Relaxed crystal structures

SrAg2Br4 (C2/m), relaxed in HSEsol:
{"group": "C2/m", "cell": {"a": 14.017, "b": 4.609, "c": 7.055, "beta": 107.22}, "sites": [["Ag", "4i", 0.311, 0, 0.3629], ["Sr", "2a", 0, 0, 0], ["Br", "4i", 0.1288, 0, 0.4296], ["Br", "4i", 0.3677, 0, 0.0429]]}

AgBr (Fm-3m), relaxed in HSEsol:
{"group": "Fm-3m", "cell": {"a": 5.711}, "sites": [["Ag", "4a", 0, 0, 0], ["Br", "4b", 0.5, 0.5, 0.5]]}

AgBr2 (C2/c), relaxed in HSEsol:
{"group": "C2/c", "cell": {"a": 13.389, "b": 4.181, "c": 13.454, "beta": 118.14}, "sites": [["Ag", "4a", 0, 0, 0], ["Ag", "4e", 0, 0.4837, 0.25], ["Br", "8f", 0.1189, -0.0184, 0.9076], ["Br", "8f", 0.8652, 0.3492, 0.8505]]}

AgBr (F-43m), relaxed in HSEsol:
{"group": "F-43m", "cell": {"a": 6.172}, "sites": [["Ag", "4a", 0, 0, 0], ["Br", "4c", 0.25, 0.25, 0.25]]}

AgBr2 (I-4), relaxed in HSEsol:
{"group": "I-4", "cell": {"a": 7.141, "c": 7.602}, "sites": [["Ag", "2a", 0, 0, 0], ["Ag", "2c", 0, 0.5, 0.25], ["Br", "8g", 0.1745, 0.2929, 0.0084]]}

Ag2Br3 (P-1), relaxed in HSEsol:
{"group": "P-1", "cell": {"a": 4.171, "b": 7.363, "c": 10.576, "alpha": 110.7, "beta": 90.23, "gamma": 115.97}, "sites": [["Ag", "1a", 0, 0, 0], ["Ag", "1b", 0, 0, 0.5], ["Ag", "2i", 0.6763, 0.3193, 0.3204], ["Br", "2i", -0.0255, -0.004, 0.2537], ["Br", "2i", 0.6444, 0.3177, 0.0772], ["Br", "2i", 0.6562, 0.3279, 0.5728]]}

Sr2Br3 (P63mc), relaxed in r2SCAN:
{"group": "P6_3mc", "cell": {"a": 10.103, "c": 7.557}, "sites": [["Sr", "2b", "1/3", "2/3", 0.575], ["Sr", "6c", 0.1955, 0.8045, 0.1355], ["Br", "6c", 0.1384, 0.8616, 0.529], ["Br", "6c", 0.5332, 0.4668, 0.3504]]}

Sr2Br3 (P63mc), relaxed in HSEsol:
{"group": "P6_3mc", "cell": {"a": 9.974, "c": 7.466}, "sites": [["Sr", "2b", "1/3", "2/3", 0.575], ["Sr", "6c", 0.1955, 0.8045, 0.1348], ["Br", "6c", 0.1393, 0.8607, 0.5298], ["Br", "6c", 0.5329, 0.4671, 0.3502]]}

SrBr (Ibam), relaxed in r2SCAN:
{"group": "Ibam", "cell": {"a": 7.611, "b": 12.046, "c": 6.43}, "sites": [["Sr", "8j", 0.2065, 0.1027, 0], ["Br", "8j", 0.1307, 0.3569, 0]]}

Sr7Br12 (R-3), relaxed in HSEsol:
{"group": "R-3", "cell": {"a": 15.729, "c": 10.99}, "sites": [["Sr", "3b", 0, 0, 0.5], ["Sr", "18f", 0.18, 0.0367, 0.1659], ["Br", "18f", 0.2183, 0.916, -0.0151], ["Br", "18f", 0.4608, 0.8293, -0.0085]]}

Sr5Br8 (P4/n), relaxed in r2SCAN:
{"group": "P4/n", "origin": 2, "cell": {"a": 11.434, "c": 6.937}, "sites": [["Sr", "2c", 0.25, 0.25, 0.8515], ["Sr", "8g", 0.1116, 0.5993, 0.2418], ["Br", "8g", 0.1664, 0.4719, 0.6214], ["Br", "8g", 0.3402, 0.4596, 1.1061]]}

Sr2Br3 (R3), relaxed in HSEsol:
{"group": "R3", "cell": {"a": 12.566, "c": 8.116}, "sites": [["Sr", "3a", 0, 0, 0.328], ["Sr", "9b", 0.2122, 0.0514, 0.8633], ["Br", "9b", 0.2229, 0.9836, 0.2275], ["Br", "9b", 0.7957, 0.95, 0.6149]]}

Sr2Br3 (C2/m), relaxed in HSEsol:
{"group": "C2/m", "cell": {"a": 17.272, "b": 4.744, "c": 10.79, "beta": 118.49}, "sites": [["Sr", "4i", 0.1075, 0, 0.9167], ["Sr", "4i", 0.6384, 0, 0.3072], ["Br", "4i", 0.7199, 0, 0.111], ["Br", "4i", 0.4557, 0, 0.2804], ["Br", "4i", 0.1605, 0, 0.489]]}
